Relaxed structures from a DFT study of interstitial H near the interface of amorphous Al2O3 on amorphous InGaZnO4

They can include metastable forms and reference structures, such as a clean host or a free molecule. Learned potentials proposed many of the starting structures, and made any amorphous part.

A periodic cell (Al52Ga20HIn20O158Zn20, charge -1), relaxed in r2SCAN:
271
Lattice="11 0 0 0 11 0 0 0 25.6374" pbc="T T T"
O 7.559 9.452 0.243
O 0.242 9.88 0.279
Ga 8.264 3.732 0.385
In 2.55 3.924 0.525
Zn 6.87 0.2 0.658
Zn 3.514 0.496 0.68
O 5.704 7.19 0.705
Ga 5.683 5.301 1.107
O 8.968 5.301 1.147
In 10.932 6.097 1.116
In 3.562 7.495 1.116
O 1.358 7.679 1.145
In 9.385 9.043 1.084
O 5.85 3.177 1.208
O 3.827 5.37 1.345
O 3.069 2.16 1.647
O 3.33 9.768 1.609
O 9.054 2.628 1.664
Zn 10.963 2.853 1.668
O 0.388 0.93 1.773
Zn 1.455 9.603 1.854
O 0.925 4.449 2.169
O 5.791 0.24 2.334
Ga 5.818 2.055 2.596
O 9.673 7.501 2.555
O 8.824 10.51 2.576
O 6.414 5.535 2.889
Zn 8.475 5.785 2.995
O 4.336 7.687 3.116
Ga 10.393 0.261 3.156
Ga 2.873 1.994 3.448
O 0.442 9.692 3.529
In 4.323 9.865 3.482
Zn 8.863 2.815 3.575
O 1.133 6.7 3.725
O 7.165 2.01 3.863
O 4.623 2.651 3.906
Zn 5.034 4.657 4.003
Ga 1.372 4.855 3.959
Ga 10.787 7.932 3.973
O 2.947 0.334 4.173
O 1.646 2.984 4.344
O 9.366 4.506 4.283
Zn 2.941 7.1 4.342
In 6.087 7.314 4.306
In 7.465 10.883 4.259
O 6.075 9.381 4.482
O 10.111 1.421 4.558
O 3.244 5.156 4.564
O 7.976 6.896 5.041
Zn 1.648 10.148 5.045
O 3.036 8.829 5.167
Ga 5.767 2.382 5.525
O 6.222 4.192 5.549
Zn 0.13 2.908 5.652
O 8.828 10.077 5.658
O 10.72 8.091 5.767
O 0.87 4.877 5.885
O 6.684 0.898 6.047
In 8.312 4.984 5.988
O 5.1 6.804 6.128
In 2.813 4.021 6.36
O 4.167 2.305 6.569
In 9.84 0.515 6.719
Zn 0.357 6.513 6.737
In 8.759 8.227 6.69
O 0.916 10.732 6.75
In 3.992 8.313 6.966
Zn 2.78 0.899 7.079
O 9.745 2.622 7.074
O 1.516 2.508 7.161
Zn 5.677 5.381 7.388
O 9.469 6.257 7.385
O 4.234 10.404 7.352
O 1.848 7.643 7.597
O 7.459 4.453 7.826
O 7.056 8.816 7.843
In 6.44 10.852 7.801
Ga 0.886 9.238 7.868
O 4.012 4.503 8.003
O 8.488 0.42 8.392
Ga 4.412 2.721 8.524
O 10.178 8.919 8.48
In 8.111 2.586 8.552
O 6.09 1.924 8.653
In 0.307 3.09 8.79
Zn 8.576 5.558 9.031
O 3.337 1.191 9.087
O 4.259 8.345 9.087
O 5.956 6.111 9.274
O 1.993 9.756 9.336
Ga 3.912 10.236 9.252
O 10.957 1.126 9.448
O 9.518 3.882 9.637
Zn 2.308 7.599 9.571
In 6.357 8.146 9.693
O 5.676 10.496 9.938
Zn 1.657 0.542 10.023
O 1.766 3.93 9.995
Ga 10.034 7.963 10.086
O 8.37 7.104 10.219
In 9.387 0.214 10.415
O 4.582 3.416 10.374
Ga 4.749 5.285 10.365
O 0.53 6.963 10.363
Zn 6.035 1.486 10.61
O 7.99 1.767 10.668
O 3.246 6.409 10.764
Ga 2.923 3.02 11.201
O 9.815 9.398 11.288
O 2.212 1.395 11.626
In 1.3 5.385 11.584
In 9.247 3.089 11.691
O 3.461 9.368 11.819
O 5.962 8.476 11.898
O 5.475 5.928 12.025
Zn 7.55 6.375 11.983
Ga 4.282 7.529 11.968
O 0.101 3.67 12.223
O 5.186 1.352 12.313
Zn 5.085 10.406 12.28
O 8.108 4.632 12.411
O 10.121 1.074 12.5
O 2.903 4.23 12.56
Ga 0.954 1.255 12.932
Ga 9.857 8.929 13.103
O 8.331 7.814 13.184
Ga 2.343 9.109 13.29
O 0.61 8.282 13.36
Zn 4.365 5.004 13.485
O 3.327 7.315 13.498
O 0.648 5.654 13.591
Ga 6.711 8.49 13.738
Ga 5.923 2.147 13.769
O 7.79 2.255 13.765
O 1.537 10.756 13.826
O 6.339 10.28 13.938
Al 0.203 4.011 14.022
Al 7.842 4.121 14.088
O 5.917 3.957 14.177
O 0.953 2.408 14.314
O 9.548 10.03 14.537
Al 0.681 7.013 14.633
In 9.374 1.16 14.664
O 9.556 3.85 14.699
O 7.556 5.59 15.076
O 5.72 7.673 15.091
O 3.105 9.236 15.062
Al 3.729 7.526 15.343
O 5.304 1.443 15.412
O 4.189 5.689 15.438
O 10.189 7.362 15.482
Al 1.941 10.454 15.566
Al 6.232 10.933 15.579
O 2.019 6.773 15.718
O 3.06 3.367 15.867
O 0.729 4.26 15.942
Al 5.912 5.404 15.865
Al 9.818 9.054 16.038
O 7.863 0.366 16.135
Al 1.408 2.479 16.086
Al 2.48 5.047 16.106
Al 8.664 6.558 16.101
O 2.271 0.957 16.338
O 8.168 8.323 16.347
O 0.498 9.687 16.326
O 10.515 1.911 16.435
Al 4.47 2.595 16.536
Al 9.925 3.781 16.555
O 5.542 9.743 16.624
Al 6.44 8.18 16.815
O 8.264 3.066 16.875
O 5.607 3.943 16.922
O 9.358 5.396 17.188
O 6.618 6.409 17.244
O 3.964 7.745 17.315
Al 8.181 1.401 17.485
O 2.783 10.13 17.835
Al 6.98 3.611 17.939
O 2.386 5.239 17.878
Al 4.359 9.406 17.95
Al 1.001 9.563 18.039
O 4.16 1.816 18.109
O 1.522 2.57 18.052
Al 2.536 0.962 18.262
Al 2.719 6.918 18.319
O 6.76 1.899 18.392
O 10.366 3.58 18.441
O 1.259 7.885 18.482
O 10.129 9.142 18.474
Al 10.873 1.825 18.613
H 5.557 10.753 18.593
O 0.786 0.191 18.74
O 9.302 0.871 18.691
O 6.486 8.421 18.663
Al 1.14 4.275 18.777
Al 7.089 6.681 19.012
Al 9.376 5.069 19.087
O 7.426 4.719 19.206
O 8.846 6.861 19.249
Al 10.582 7.506 19.243
Al 5.36 1.577 19.404
O 0.149 5.743 19.38
Al 9.421 10.35 19.593
O 4.377 9.205 19.832
O 3.402 6.652 19.943
Al 6.196 9.793 19.884
O 2.855 0.759 20.137
O 0.335 1.912 20.39
O 1.919 4.068 20.41
O 5.923 6.348 20.359
O 7.894 10.097 20.373
Al 0.997 0.215 20.634
O 5.889 2.911 20.593
O 5.67 0.456 20.75
O 9.54 4.67 20.848
Al 4.745 7.659 20.803
O 1.857 9.575 20.846
Al 6.088 4.663 20.937
O 10.855 7.675 20.997
Al 3.482 10.313 20.965
O 10.355 10.487 21.042
Al 2.84 5.422 21.07
Al 10.807 5.89 21.425
Al 1.193 2.877 21.529
O 6.144 8.745 21.5
O 4.295 4.654 21.776
Al 1.479 8.097 21.793
Al 6.57 1.689 21.865
O 1.559 6.221 21.99
O 3.496 8.091 22.077
Al 7.58 9.614 22.075
O 8.242 2.321 22.32
Al 8.941 4.15 22.408
O 7.184 4.823 22.384
O 1.003 0.464 22.476
O 2.612 2.491 22.631
O 0.085 3.666 22.621
O 3.835 10.872 22.704
Al 10.579 10.268 22.811
O 6.919 0.064 22.96
Al 4.094 3.377 22.983
O 9.764 5.94 22.959
O 9.028 9.089 22.957
O 5.555 2.381 23.178
Al 2.451 0.829 23.3
O 0.698 8.856 23.303
O 5.064 6.445 23.709
Al 9.294 7.452 23.702
Al 4.112 7.869 23.685
Al 5.309 10.781 23.714
Al 6.613 5.738 23.779
Al 8.71 1.738 23.934
O 10.003 0.527 24.195
O 7.611 7.153 24.224
O 9.254 3.539 24.339
Al 0.062 3.852 24.333
O 5.321 9.099 24.279
O 4.056 3.475 24.753
O 2.788 8.012 24.801
O 2.115 0.464 24.955
Al 1.004 8.379 25.028
Al 5.681 2.595 25.059
O 5.138 0.762 25.209
O 7.462 1.884 25.212
O 6.692 4.609 25.179
O 0.985 5.089 25.165
O 10.246 7.625 25.214
Al 6.544 8.193 25.202
O 0.574 2.533 25.392
Al 0.42 0.705 25.525

A periodic cell (Al52Ga20HIn20O158Zn20, charge -1), relaxed in r2SCAN:
271
Lattice="11 0 0 0 11 0 0 0 25.6374" pbc="T T T"
O 7.608 9.502 0.215
Ga 8.4 3.827 0.317
O 0.298 9.908 0.264
In 2.663 3.95 0.47
Zn 3.562 0.535 0.63
Zn 6.919 0.238 0.699
O 5.763 7.248 0.723
Ga 5.75 5.334 1.093
In 3.612 7.526 1.073
O 1.418 7.71 1.141
In 9.426 9.085 1.07
O 5.842 3.217 1.182
O 8.985 5.388 1.228
In 10.975 6.136 1.165
O 3.892 5.402 1.306
O 3.087 2.196 1.622
O 9.118 2.7 1.622
Zn 0.034 2.888 1.618
O 3.365 9.827 1.593
O 0.421 0.962 1.74
Zn 1.488 9.641 1.849
O 0.949 4.475 2.198
O 5.835 0.282 2.371
O 8.818 10.6 2.496
Ga 5.829 2.119 2.579
O 9.671 7.594 2.583
O 6.403 5.552 2.902
Ga 10.393 0.313 3.099
Zn 8.49 5.86 3.055
O 4.297 7.706 3.1
Ga 2.855 2.027 3.422
Zn 8.864 2.894 3.503
O 0.441 9.748 3.524
In 4.301 9.884 3.481
O 1.063 6.725 3.747
O 7.18 2.085 3.841
O 4.608 2.679 3.89
Zn 4.994 4.686 3.982
Ga 1.349 4.876 3.979
Ga 10.767 8.013 4.005
In 7.404 10.915 4.147
O 2.938 0.367 4.154
O 9.385 4.523 4.332
Zn 2.884 7.127 4.287
In 6.038 7.314 4.292
O 1.659 3.004 4.379
O 10.119 1.462 4.512
O 6.051 9.377 4.462
O 3.216 5.191 4.577
O 7.94 6.871 5.01
O 2.975 8.841 5.149
Zn 1.641 10.217 5.051
Ga 5.712 2.407 5.51
O 8.771 10.058 5.52
Zn 0.095 2.97 5.646
O 6.168 4.215 5.556
O 10.66 8.128 5.812
O 0.854 4.899 5.909
O 6.584 0.878 5.954
In 8.269 4.962 6.002
O 5.072 6.825 6.133
In 2.786 4.02 6.375
In 9.778 0.545 6.519
O 4.137 2.309 6.594
In 8.665 8.227 6.617
Zn 0.281 6.516 6.747
O 0.833 10.739 6.742
O 9.704 2.632 7.045
In 3.884 8.284 6.951
Zn 2.724 0.919 7.113
O 1.475 2.51 7.173
O 4.144 10.388 7.327
Zn 5.634 5.379 7.376
O 9.395 6.287 7.409
O 1.741 7.659 7.619
In 6.346 10.815 7.689
O 7.411 4.42 7.83
O 7.027 8.8 7.815
Ga 0.795 9.266 7.886
O 3.982 4.495 8.032
O 8.425 0.404 8.173
In 8.069 2.542 8.538
Ga 4.393 2.701 8.559
O 10.104 9.032 8.635
O 6.057 1.868 8.665
In 0.228 3.041 8.793
O 3.307 1.159 9.117
Zn 8.526 5.506 9.052
O 4.184 8.313 9.061
Ga 3.858 10.206 9.233
O 5.91 6.104 9.265
O 1.936 9.747 9.342
O 10.923 1.101 9.52
Zn 2.234 7.584 9.583
O 9.43 3.801 9.661
In 6.294 8.136 9.673
O 5.677 10.386 9.831
O 1.667 3.899 10.003
In 9.338 10.928 10.04
Zn 1.621 0.503 10.098
O 8.302 7.059 10.239
Ga 9.97 7.899 10.154
Ga 4.673 5.271 10.324
O 4.514 3.406 10.385
O 0.467 6.911 10.381
Zn 6.081 1.266 10.582
O 8.036 1.51 10.6
O 3.185 6.389 10.754
Ga 2.85 3.002 11.185
O 9.729 9.354 11.33
In 1.171 5.315 11.609
O 2.158 1.389 11.676
In 9.182 2.843 11.732
O 3.38 9.341 11.807
O 5.42 5.904 12.006
Zn 7.51 6.27 11.98
Ga 4.215 7.49 11.959
O 5.891 8.46 11.952
O 5.189 1.214 12.263
O 10.958 3.641 12.27
O 8.091 4.517 12.379
Zn 4.989 10.311 12.392
O 2.807 4.222 12.536
O 10.099 1.026 12.726
Ga 0.92 1.256 13.018
Ga 9.781 8.93 13.146
O 8.289 7.729 13.226
Ga 2.277 9.093 13.303
Zn 4.33 4.882 13.414
O 0.534 8.266 13.41
O 3.242 7.327 13.484
O 0.525 5.618 13.627
Ga 5.893 2.026 13.723
O 7.753 2.162 13.751
Ga 6.675 8.414 13.773
O 1.548 10.746 13.87
O 5.851 3.836 14.03
Al 7.738 4.038 14.041
Al 0.063 3.982 14.073
O 6.231 10.172 14.052
O 0.996 2.488 14.326
O 9.484 9.905 14.649
Al 0.618 6.98 14.655
In 9.298 1.039 14.756
O 9.417 3.791 14.815
O 7.444 5.553 15.019
O 3.121 9.217 15.077
O 5.697 7.565 15.187
O 4.096 5.655 15.327
Al 3.633 7.48 15.305
O 5.281 1.423 15.413
O 10.194 7.233 15.642
Al 1.96 10.438 15.608
O 1.964 6.751 15.72
Al 6.168 10.902 15.666
Al 5.796 5.601 15.797
O 3.053 3.366 15.879
O 0.65 4.255 16.03
Al 8.622 6.477 16.023
Al 1.378 2.491 16.085
Al 2.427 5.022 16.081
O 7.812 0.306 16.169
Al 9.82 8.965 16.174
O 2.243 0.979 16.325
O 8.132 8.214 16.33
O 0.512 9.633 16.308
O 10.5 1.871 16.419
Al 4.539 2.69 16.494
Al 9.786 3.566 16.647
O 5.701 4.037 16.806
O 5.496 9.712 16.753
Al 6.454 8.16 16.89
O 8.045 2.811 17.222
O 8.907 5.137 17.168
O 6.605 6.329 17.339
O 3.937 7.628 17.266
Al 7.255 4.333 17.623
Al 7.92 1.141 17.716
O 2.732 10.151 17.722
Al 4.177 9.271 17.833
O 2.484 5.185 17.853
Al 0.997 9.562 18.019
O 4.239 1.863 18.051
O 1.488 2.566 18.052
Al 2.549 1.018 18.207
Al 2.719 6.847 18.331
O 10.143 9.062 18.376
O 6.504 0.505 18.541
O 10.274 3.503 18.478
O 1.349 7.92 18.504
O 0.786 0.174 18.747
O 9.321 0.764 18.671
Al 10.835 1.783 18.665
Al 1.139 4.274 18.674
O 6.646 8.457 18.661
O 0.105 5.716 18.913
Al 7.186 6.786 19.121
Al 9.427 5.034 19.23
Al 10.682 7.422 19.213
O 7.456 4.779 19.328
O 8.931 6.842 19.276
Al 5.336 1.572 19.423
O 4.491 9.296 19.607
Al 9.505 10.27 19.58
Al 6.342 9.955 19.75
O 3.444 6.697 19.937
O 2.869 0.854 20.04
O 0.362 1.918 20.429
O 5.914 2.945 20.421
O 1.876 4.2 20.365
O 5.957 6.447 20.372
O 8.018 9.912 20.368
Al 1.089 0.218 20.631
H 7.75 1.242 20.569
O 5.381 0.329 20.709
Al 4.803 7.785 20.737
Al 6.154 4.715 20.83
O 2.052 9.653 20.844
O 0.102 7.501 20.933
Al 3.698 10.502 20.894
O 9.734 4.718 20.954
O 10.488 10.375 20.996
Al 2.934 5.451 21.08
Al 1.246 2.955 21.494
O 6.128 8.864 21.485
Al 6.856 1.884 21.68
O 4.387 4.629 21.71
Al 0.023 5.817 21.733
Al 1.657 8.134 21.76
O 3.597 8.145 22.033
O 1.772 6.254 22.133
Al 7.633 9.591 22.052
O 7.206 4.9 22.334
O 1.026 0.465 22.481
O 2.682 2.476 22.532
O 8.364 2.512 22.541
Al 8.961 4.274 22.543
O 0.36 3.939 22.646
O 3.881 10.923 22.734
Al 10.657 10.23 22.782
Al 4.195 3.313 22.884
O 9.088 9.085 22.932
O 7.158 0.112 23.027
O 9.807 6.057 23.003
O 5.676 2.321 23.057
Al 2.481 0.843 23.282
O 0.769 8.836 23.27
O 5.086 6.516 23.744
Al 4.183 7.972 23.652
Al 5.407 10.913 23.657
Al 8.482 1.313 23.824
Al 6.619 5.783 23.757
Al 9.314 7.514 23.758
O 10 0.439 24.162
O 7.629 7.191 24.225
O 5.408 9.199 24.233
Al 0.144 3.948 24.363
O 9.379 3.943 24.385
O 4.144 3.457 24.653
O 2.86 8.107 24.785
O 2.145 0.513 24.942
Al 5.782 2.646 25.026
Al 1.065 8.408 25.015
O 6.731 4.627 25.148
O 5.22 0.821 25.202
O 7.539 1.905 25.214
O 1.097 5.138 25.235
O 10.292 7.666 25.243
Al 6.572 8.25 25.19
O 0.581 2.549 25.334
Al 0.436 0.728 25.48

A periodic cell (Al52Ga20HIn20O158Zn20, charge -1), relaxed in r2SCAN:
271
Lattice="11 0 0 0 11 0 0 0 25.6374" pbc="T T T"
O 7.553 9.401 0.258
O 0.346 9.979 0.288
In 2.521 3.923 0.425
Ga 8.318 3.854 0.362
Zn 6.915 0.197 0.642
O 5.712 7.108 0.64
Zn 3.539 0.563 0.703
Ga 5.664 5.244 1.062
In 3.59 7.474 1.078
In 9.428 9.159 1.083
O 5.828 3.223 1.17
O 8.953 5.429 1.165
In 10.957 6.209 1.238
O 1.429 7.761 1.184
O 3.809 5.345 1.315
O 3.088 2.223 1.647
Zn 10.936 2.985 1.57
O 3.371 9.821 1.587
O 0.402 1.073 1.744
O 9.038 2.734 1.661
Zn 1.498 9.662 1.877
O 0.865 4.517 2.251
O 5.846 0.29 2.365
O 8.816 10.655 2.481
Ga 5.816 2.123 2.575
O 9.65 7.62 2.599
O 6.374 5.543 2.878
Zn 8.447 5.867 3.013
Ga 10.392 0.373 3.085
O 4.298 7.706 3.085
Ga 2.843 2.055 3.432
Zn 8.842 2.915 3.549
O 0.418 9.796 3.526
In 4.301 9.895 3.47
O 1.04 6.764 3.771
O 7.153 2.107 3.855
O 4.602 2.696 3.891
Zn 4.965 4.7 3.971
Ga 1.32 4.904 4.004
Ga 10.743 8.055 4.019
O 2.935 0.383 4.139
In 7.383 10.929 4.13
O 9.351 4.575 4.313
Zn 2.871 7.151 4.273
In 6.023 7.315 4.286
O 1.67 3.031 4.413
O 10.11 1.5 4.514
O 6.043 9.382 4.456
O 3.196 5.222 4.586
O 7.92 6.904 5.013
Zn 1.642 10.246 5.043
O 2.972 8.864 5.134
Ga 5.711 2.427 5.5
O 8.762 10.074 5.491
O 6.148 4.242 5.556
Zn 0.105 2.975 5.665
O 10.653 8.168 5.828
O 6.569 0.888 5.946
O 0.833 4.916 5.924
In 8.249 5.001 5.993
O 5.062 6.844 6.135
In 2.782 4.039 6.373
In 9.764 0.558 6.497
O 4.135 2.329 6.596
In 8.646 8.254 6.609
Zn 0.265 6.54 6.745
O 0.825 10.767 6.732
In 3.871 8.301 6.942
O 9.706 2.64 7.046
Zn 2.721 0.94 7.114
O 1.478 2.529 7.187
O 4.126 10.405 7.321
Zn 5.623 5.393 7.369
O 9.381 6.316 7.407
O 1.737 7.677 7.607
In 6.33 10.832 7.677
O 7.406 4.436 7.822
O 7.016 8.822 7.809
Ga 0.787 9.283 7.861
O 3.973 4.515 8.037
O 8.416 0.418 8.149
In 8.068 2.558 8.524
Ga 4.389 2.72 8.556
O 10.095 9.052 8.611
O 6.055 1.885 8.652
In 0.227 3.056 8.8
Zn 8.517 5.519 9.045
O 3.305 1.174 9.126
O 4.172 8.331 9.057
Ga 3.847 10.223 9.226
O 5.902 6.121 9.258
O 1.922 9.763 9.329
O 10.921 1.124 9.54
Zn 2.227 7.608 9.574
O 9.426 3.817 9.654
In 6.283 8.152 9.662
O 5.67 10.399 9.817
O 1.679 3.897 10.006
In 9.334 10.935 9.998
Zn 1.617 0.512 10.107
Ga 9.967 7.904 10.118
O 8.295 7.078 10.226
Ga 4.664 5.288 10.316
O 4.519 3.421 10.382
O 0.462 6.918 10.363
Zn 6.086 1.274 10.558
O 8.04 1.516 10.586
O 3.176 6.409 10.752
Ga 2.861 2.999 11.191
O 9.749 9.37 11.287
In 1.186 5.324 11.59
O 2.164 1.387 11.692
In 9.186 2.846 11.722
O 3.364 9.368 11.808
O 5.876 8.493 11.946
O 5.42 5.934 11.995
Zn 7.51 6.282 11.967
Ga 4.206 7.513 11.954
O 5.19 1.229 12.233
O 10.956 3.667 12.252
O 8.112 4.538 12.372
Zn 4.981 10.333 12.379
O 2.824 4.234 12.528
O 10.102 1.057 12.741
Ga 0.922 1.253 13.031
Ga 9.784 8.944 13.086
O 8.285 7.763 13.192
Ga 2.273 9.118 13.311
Zn 4.345 4.898 13.409
O 0.529 8.277 13.406
O 3.245 7.357 13.487
O 0.563 5.619 13.62
Ga 5.915 2.042 13.678
O 7.769 2.182 13.737
Ga 6.677 8.45 13.752
O 1.513 10.743 13.909
O 5.869 3.85 13.994
Al 0.068 3.991 14.047
Al 7.749 4.064 14.032
O 6.239 10.205 14.051
O 1.003 2.509 14.317
Al 0.626 6.981 14.639
O 9.477 9.947 14.572
In 9.294 1.079 14.774
O 9.433 3.788 14.815
O 7.472 5.589 15.004
O 3.109 9.235 15.087
O 5.724 7.618 15.188
O 4.125 5.701 15.318
Al 3.642 7.513 15.306
O 5.311 1.457 15.365
O 10.184 7.242 15.601
O 1.968 6.779 15.72
Al 1.944 10.434 15.655
Al 6.178 10.937 15.664
O 3.075 3.403 15.82
Al 5.83 5.691 15.791
O 0.669 4.27 16.041
Al 9.819 8.987 16.033
Al 1.408 2.518 16.067
Al 2.452 5.052 16.059
Al 8.61 6.508 16.062
O 7.817 0.318 16.216
O 2.251 0.999 16.299
O 8.175 8.28 16.336
O 10.537 1.876 16.438
Al 4.59 2.758 16.412
O 0.448 9.675 16.375
Al 9.826 3.571 16.64
O 5.747 4.102 16.748
O 5.513 9.757 16.781
Al 6.504 8.234 16.916
O 8.085 2.794 17.221
O 8.925 5.134 17.171
O 6.667 6.414 17.301
O 3.954 7.66 17.271
Al 7.282 4.298 17.599
O 2.716 10.157 17.673
Al 7.901 1.144 17.789
O 2.529 5.21 17.829
Al 4.177 9.304 17.842
O 4.293 1.924 17.924
O 1.539 2.582 18.047
Al 2.624 1.049 18.143
Al 0.966 9.593 18.092
Al 2.72 6.878 18.316
O 10.347 3.534 18.465
Al 1.163 4.313 18.624
O 1.377 7.963 18.558
O 10.197 9.103 18.607
O 6.485 0.518 18.651
O 9.348 0.776 18.72
Al 10.883 1.799 18.66
O 6.734 8.491 18.695
O 0.883 0.219 18.841
O 0.136 5.776 18.833
Al 7.183 6.764 19.129
Al 9.491 5.081 19.16
O 7.388 4.805 19.275
O 8.935 6.841 19.28
Al 10.703 7.448 19.296
Al 5.104 1.489 19.475
O 4.529 9.321 19.623
Al 9.47 10.306 19.689
Al 6.376 9.934 19.801
O 3.319 0.868 19.88
O 3.429 6.74 19.928
H 8.475 2.848 20.129
O 1.873 4.241 20.32
O 5.896 6.379 20.312
O 0.436 1.933 20.458
O 5.903 2.765 20.485
O 7.98 10.173 20.537
Al 0.973 0.206 20.735
Al 6.034 4.606 20.733
Al 4.82 7.749 20.731
O 5.528 0.3 20.864
O 9.792 4.83 20.94
O 2.054 9.747 20.871
Al 2.92 5.481 21.042
O 0.101 7.47 21.026
Al 3.745 10.455 20.95
O 10.437 10.394 21.116
O 6.212 8.725 21.418
Al 1.318 3.007 21.486
Al 8.6 3.643 21.495
O 4.338 4.574 21.617
Al 1.653 8.167 21.808
Al 6.54 1.52 21.89
Al 0.059 5.768 21.895
O 3.626 8.211 22.026
O 7.205 4.702 22.138
O 1.849 6.294 22.165
Al 7.576 9.564 22.157
O 8.231 2.112 22.396
O 1.003 0.493 22.544
O 2.732 2.439 22.461
O 0.501 3.995 22.64
O 3.842 10.889 22.77
Al 4.157 3.37 22.913
Al 10.61 10.277 22.914
O 9.07 9.086 23.029
O 6.848 10.968 23.01
O 5.605 2.382 23.141
Al 2.482 0.872 23.305
O 0.773 8.884 23.318
O 10.137 6.006 23.372
O 5.15 6.358 23.541
Al 6.715 5.637 23.606
Al 4.171 7.772 23.631
Al 9.374 7.48 23.831
Al 5.279 10.704 23.796
Al 8.791 1.824 24.049
O 7.657 7.087 24.149
O 10.05 0.566 24.267
Al 10.986 4.208 24.288
O 5.35 9.004 24.277
O 9.341 3.505 24.449
O 4.072 3.474 24.68
O 2.842 7.957 24.76
O 2.17 0.598 24.97
Al 5.731 2.603 25.015
O 6.727 4.556 25.07
Al 1.073 8.42 25.056
O 5.157 0.758 25.233
O 7.466 1.849 25.234
Al 6.598 8.111 25.179
O 0.661 2.722 25.333
O 1.005 5.26 25.288
O 10.275 7.763 25.338
Al 0.485 0.841 25.519
